Computed properties of Nb8Mn3Fe5 (Pm-3m)

This crystal was modelled from NbMn (Pm-3m; itself a constructed crystal) by replacing 62.5% of the Mn by Fe in an ordered pattern.

Structure relaxed by r2SCAN in our DFT code. Also run on that structure: the hybrid HSE06 (our DFT code). Relaxed separately: PBEsol (our DFT code).

Computing times, on virtual CPUs of a shared AMD EPYC server
Method | k-points | One run
r2SCAN (our DFT code) | 5×5×5 | 89 s on 1 CPU
r2SCAN (GPAW) | 5×5×5 | not given
PBEsol (our DFT code) | 5×5×5 | 61 s on 1 CPU
SCAN (VASP) | 5×5×5 | not given
mBEEF (VASP) | 5×5×5 | not given
HISS (our DFT code) | 5×5×5 | 95 s on 16 CPUs
HSE06 (our DFT code) | 5×5×5 | 84 s on 16 CPUs
One run is the wall time to compute the 16-atom cell from scratch, at fixed geometry with those k-points, plus any analysis of its bands, orbitals and charges, which differs between methods.

r2SCAN tends to overstate a metal's moments. The formation energy's elemental references include antiferromagnetic fcc Mn. HSE06 tends to make a metal's bands too wide and its moments too large, so a GGA is often nearer to measurement. The density of states is a broadened average over interpolated bands, and can be 20% or more from the value at the Fermi level itself. Bulk Nb8Mn3Fe5 was computed with parallel spins. At its relaxed geometry under PBEsol, the lower of two antiparallel starts ends within 15 meV per magnetic atom, so the true order is left open. That test may not hold for r2SCAN, which finds much larger moments.

Formation energy (eV/atom): r2SCAN gives 0.053, PBEsol gives −0.091
Spin moment per atom (μB): r2SCAN gives 0.37, HSE06 gives 0.62, PBEsol gives 0.28
Volume per atom (Å³): r2SCAN gives 14.43, PBEsol gives 13.89
Bulk modulus (GPa): PBEsol gives 226
Density of states within 0.4 eV of E_F (states/eV per atom): r2SCAN gives 0.72, HSE06 gives 0.59, PBEsol gives 0.87
Shear modulus (GPa): PBEsol gives 69

It has no band gap in r2SCAN, and the states at the Fermi level are mainly Nb d and Fe d. It has none in HISS or HSE06 either. The machine-learned potential SevenNet-l3i5 disagrees on the shear modulus, giving 37 GPa.

At 0 K, PBEsol finds no imaginary vibration at the zone centre. In r2SCAN it is unstable against its elements.

Cubic, Pm-3m (No. 221), with a = 6.134 Å
Fe 1a (0, 0, 0), 3c (0, 1/2, 1/2), 1b (1/2, 1/2, 1/2)
Mn 3d (0, 0, 1/2)
Nb 8g (0.249, 0.249, 0.249)